Relaxed surfaces of GeNi2Cu2Zn3 (Pn-3m)

Miller indices refer to the conventional cell with roughly a = 5.8 Å. A slab's termination, or an adsorbate's site, needn't be the most stable one. Unless it was free, the lattice is the bulk crystal's, which may come from another functional.

A (110) slab (8 Cu, 4 Ge, 8 Ni and 12 Zn atoms), relaxed in RPBE with the first 16 atoms held:
32
Lattice="5.9424 0 0 0 8.4038 0 0 0 20.4429" pbc="T T F"
Zn 2.923 2.034 5.648
Zn 0.048 2.167 5.648
Zn 0.048 6.236 5.648
Zn 2.923 6.369 5.648
Cu 4.508 0 5.851
Cu 4.406 4.202 5.851
Ni 1.394 0 6.01
Ni 1.577 4.202 6.01
Ge 0 0 7.921
Zn 2.971 0 7.921
Cu 1.486 2.101 7.921
Ni 4.457 2.101 7.921
Zn 0 4.202 7.921
Ge 2.971 4.202 7.921
Cu 1.486 6.303 7.921
Ni 4.457 6.303 7.921
Ni 1.467 0 9.954
Cu 4.434 0 9.993
Zn 0.01 2.123 10.027
Zn 2.961 2.079 10.027
Ni 1.504 4.202 9.954
Cu 4.479 4.202 9.993
Zn 0.01 6.281 10.027
Zn 2.961 6.325 10.027
Ni 4.457 2.101 12.031
Ni 4.457 6.303 12.031
Zn 5.937 0 12.115
Cu 1.486 2.101 12.113
Zn 2.977 4.202 12.115
Cu 1.486 6.303 12.113
Ge 3.076 0 12.293
Ge 5.838 4.202 12.293

A (110) slab (8 Cu, 4 Ge, 8 Ni and 12 Zn atoms), relaxed in RPBE with the first 16 atoms held:
32
Lattice="5.9424 0 0 0 8.4038 0 0 0 20.4429" pbc="T T F"
Ge 3.071 0 5.658
Ge 5.842 4.202 5.658
Zn 5.931 0 5.79
Cu 1.486 2.101 5.841
Zn 2.983 4.202 5.79
Cu 1.486 6.303 5.841
Ni 4.457 2.101 5.905
Ni 4.457 6.303 5.905
Ni 1.486 0 7.921
Cu 4.457 0 7.921
Zn 0 2.101 7.921
Zn 2.971 2.101 7.921
Ni 1.486 4.202 7.921
Cu 4.457 4.202 7.921
Zn 0 6.303 7.921
Zn 2.971 6.303 7.921
Ge 5.91 0 9.928
Ge 3.004 4.202 9.928
Zn 2.988 0 10.024
Cu 1.486 2.101 10.033
Zn 5.926 4.202 10.024
Cu 1.486 6.303 10.033
Ni 4.457 2.101 10.077
Ni 4.457 6.303 10.077
Ni 1.336 0 11.875
Ni 1.635 4.202 11.875
Cu 4.562 0 12.069
Cu 4.352 4.202 12.069
Zn 2.913 2.003 12.287
Zn 0.058 2.199 12.287
Zn 0.058 6.205 12.287
Zn 2.913 6.401 12.287

A (110) slab with H added as an adsorbate (8 Cu, 4 Ge, 1 H, 8 Ni and 12 Zn atoms), relaxed in RPBE with the first 16 atoms held:
33
Lattice="5.9424 0 0 0 8.4038 0 0 0 20.4429" pbc="T T F"
Ge 3.071 0 5.658
Ge 5.842 4.202 5.658
Zn 5.931 0 5.79
Cu 1.486 2.101 5.841
Zn 2.983 4.202 5.79
Cu 1.486 6.303 5.841
Ni 4.457 2.101 5.905
Ni 4.457 6.303 5.905
Ni 1.486 0 7.921
Cu 4.457 0 7.921
Zn 0 2.101 7.921
Zn 2.971 2.101 7.921
Ni 1.486 4.202 7.921
Cu 4.457 4.202 7.921
Zn 0 6.303 7.921
Zn 2.971 6.303 7.921
Ge 5.91 0.011 9.912
Ge 2.998 4.215 9.906
Zn 2.98 0.03 9.998
Cu 1.49 2.136 10.038
Cu 1.499 6.314 10.041
Ni 4.434 2.134 10.081
Zn 5.925 4.231 10.083
Ni 4.419 6.317 10.115
Ni 1.323 0.062 11.851
Ni 1.699 4.259 11.941
Cu 4.569 0.064 12.05
Cu 4.327 4.283 12.112
Zn 0.039 2.261 12.242
Zn 2.913 2.002 12.277
Zn 0.059 6.26 12.265
Zn 2.902 6.527 12.272
H 2.874 3.923 13.048

A (110) slab with H added as an adsorbate (8 Cu, 4 Ge, 1 H, 8 Ni and 12 Zn atoms), relaxed in RPBE with the first 16 atoms held:
33
Lattice="5.9424 0 0 0 8.4038 0 0 0 20.4429" pbc="T T F"
Zn 2.923 2.034 5.648
Zn 0.048 2.167 5.648
Zn 0.048 6.236 5.648
Zn 2.923 6.369 5.648
Cu 4.508 0 5.851
Cu 4.406 4.202 5.851
Ni 1.394 0 6.01
Ni 1.577 4.202 6.01
Ge 0 0 7.921
Zn 2.971 0 7.921
Cu 1.486 2.101 7.921
Ni 4.457 2.101 7.921
Zn 0 4.202 7.921
Ge 2.971 4.202 7.921
Cu 1.486 6.303 7.921
Ni 4.457 6.303 7.921
Ni 1.502 4.136 9.93
Zn 0.02 2.031 9.99
Zn 2.96 2.015 10.041
Cu 4.482 4.125 9.987
Zn 2.967 6.238 10.005
Ni 1.496 8.306 9.996
Cu 4.433 8.313 9.991
Zn 0.005 6.212 10.116
Ni 4.542 2.08 12.012
Cu 1.4 2.048 12.121
Zn 2.967 4.057 12.088
Zn 5.913 8.319 12.124
Ge 3.079 0.088 12.241
Ge 5.88 4.192 12.229
Cu 1.576 6.281 12.187
Ni 4.307 6.275 12.151
H 3.056 5.675 13.045

A (110) slab with H added as an adsorbate (8 Cu, 4 Ge, 1 H, 8 Ni and 12 Zn atoms), relaxed in RPBE with the first 16 atoms held:
33
Lattice="5.9424 0 0 0 8.4038 0 0 0 20.4429" pbc="T T F"
Zn 2.923 2.034 5.648
Zn 0.048 2.167 5.648
Zn 0.048 6.236 5.648
Zn 2.923 6.369 5.648
Cu 4.508 0 5.851
Cu 4.406 4.202 5.851
Ni 1.394 0 6.01
Ni 1.577 4.202 6.01
Ge 0 0 7.921
Zn 2.971 0 7.921
Cu 1.486 2.101 7.921
Ni 4.457 2.101 7.921
Zn 0 4.202 7.921
Ge 2.971 4.202 7.921
Cu 1.486 6.303 7.921
Ni 4.457 6.303 7.921
Cu 4.436 0.002 10.016
Zn 0.027 2.123 10.029
Zn 2.944 2.079 10.029
Ni 1.516 4.231 9.953
Cu 4.477 4.2 10.016
Zn 2.986 6.325 10.015
Zn 5.928 6.281 10.015
Ni 1.455 8.374 9.953
Ni 4.457 2.101 12.026
Zn 5.931 0.002 12.139
Cu 1.486 2.101 12.144
Zn 2.982 4.2 12.139
Cu 1.486 6.303 12.057
Ni 4.457 6.303 12.121
Ge 3.053 0.017 12.272
Ge 5.861 4.185 12.272
H 4.457 6.303 13.607
